Relaxed structures: MgGa

Films of MgGa were cut with (001), (010), (100) or (110) faces. Each has the bulk's composition, and bare surfaces. The in-plane lattice was held at the bulk's, and all atoms relaxed.

The (001) surface of MgGa (Cmcm), 10.3 Å film, relaxed in r2SCAN (VASP):
10
Lattice="3.9713 0 0 -1.9856 4.8422 0 0 0 21.2118" pbc="T T F"
Ga 0 4.058 6.482
Mg 0 1.343 6.629
Ga 1.986 0.766 8.544
Mg 1.986 3.488 8.575
Mg 0 1.392 10.606
Ga 0 4.122 10.606
Mg 1.986 3.488 12.637
Ga 1.986 0.766 12.667
Mg 0 1.343 14.583
Ga 0 4.058 14.729

The (001) surface of MgGa (Cmcm), 10.3 Å film, relaxed in PBEsol (GPAW):
10
Lattice="3.956 0 0 -1.978 4.8904 0 0 0 21.2118" pbc="T T F"
Ga 0 4.103 6.405
Mg 0 1.366 6.557
Ga 1.978 0.777 8.521
Mg 1.978 3.509 8.533
Mg 0 1.412 10.606
Ga 0 4.151 10.606
Ga 1.978 0.777 12.691
Mg 1.978 3.509 12.678
Mg 0 1.366 14.655
Ga 0 4.103 14.807

The (010) surface of MgGa (Cmcm), 9.8 Å film, relaxed in r2SCAN (VASP):
8
Lattice="4.085 0 0 0 3.9713 0 0 0 20.6834" pbc="T T F"
Mg 3.064 1.986 6.675
Ga 1.021 0 7.017
Ga 3.064 0 8.693
Mg 1.021 1.986 9.253
Mg 3.064 0 11.43
Ga 1.021 1.986 11.99
Ga 3.064 1.986 13.667
Mg 1.021 0 14.008

The (010) surface of MgGa (Cmcm), 9.8 Å film, relaxed in PBEsol (GPAW):
8
Lattice="4.0953 0 0 0 3.956 0 0 0 20.6834" pbc="T T F"
Mg 3.071 1.978 6.618
Ga 1.024 0 6.966
Ga 3.071 0 8.687
Mg 1.024 1.978 9.252
Mg 3.071 0 11.432
Ga 1.024 1.978 11.997
Ga 3.071 1.978 13.717
Mg 1.024 0 14.065

The (100) surface of MgGa (Cmcm), 9.8 Å film, relaxed in r2SCAN (VASP):
20
Lattice="9.6844 0 0 0 4.085 0 0 0 20.871" pbc="T T F"
Ga 0.731 1.021 6.36
Ga 8.954 3.064 6.36
Mg 3.387 1.021 6.756
Mg 6.297 3.064 6.756
Mg 8.355 1.021 8.432
Mg 1.33 3.064 8.432
Ga 5.615 1.021 8.511
Ga 4.07 3.064 8.511
Ga 0.756 1.021 10.436
Mg 3.455 1.021 10.436
Mg 6.23 3.064 10.436
Ga 8.928 3.064 10.436
Ga 5.615 1.021 12.36
Mg 8.355 1.021 12.439
Mg 1.33 3.064 12.439
Ga 4.07 3.064 12.36
Mg 3.387 1.021 14.115
Mg 6.297 3.064 14.115
Ga 0.731 1.021 14.511
Ga 8.954 3.064 14.511

The (100) surface of MgGa (Cmcm), 9.8 Å film, relaxed in PBEsol (GPAW):
20
Lattice="9.7807 0 0 0 4.0953 0 0 0 20.871" pbc="T T F"
Ga 0.748 1.024 6.355
Ga 9.032 3.071 6.355
Mg 3.428 1.024 6.743
Mg 6.353 3.071 6.743
Mg 8.434 1.024 8.43
Mg 1.347 3.071 8.43
Ga 5.679 1.024 8.529
Ga 4.102 3.071 8.529
Ga 0.771 1.024 10.436
Mg 3.472 1.024 10.436
Mg 6.309 3.071 10.436
Ga 9.01 3.071 10.436
Ga 5.679 1.024 12.342
Ga 4.102 3.071 12.342
Mg 8.434 1.024 12.441
Mg 1.347 3.071 12.441
Mg 3.428 1.024 14.128
Mg 6.353 3.071 14.128
Ga 0.748 1.024 14.516
Ga 9.032 3.071 14.516

The (110) surface of MgGa (Cmcm), 11.0 Å film, relaxed in r2SCAN (VASP):
12
Lattice="4.085 0 0 0 5.2333 0 0 0 22.9168" pbc="T T F"
Mg 1.021 1.338 6.922
Ga 1.021 3.899 7.424
Ga 3.064 5.189 8.001
Mg 3.064 2.556 9.106
Mg 1.021 5.071 10.139
Ga 1.021 2.362 11.168
Ga 3.064 3.74 11.749
Mg 3.064 1.032 12.778
Mg 1.021 3.547 13.81
Ga 1.021 0.914 14.916
Ga 3.064 2.203 15.493
Mg 3.064 4.764 15.995

The (110) surface of MgGa (Cmcm), 11.0 Å film, relaxed in PBEsol (GPAW):
12
Lattice="4.0953 0 0 0 5.2752 0 0 0 22.9168" pbc="T T F"
Mg 1.024 1.28 6.867
Ga 1.024 3.854 7.374
Ga 3.071 5.179 8.046
Mg 3.071 2.513 9.103
Mg 1.024 5.091 10.122
Ga 1.024 2.351 11.168
Ga 3.071 3.8 11.749
Mg 3.071 1.06 12.795
Mg 1.024 3.638 13.814
Ga 1.024 0.973 14.871
Ga 3.071 2.298 15.543
Mg 3.071 4.871 16.049
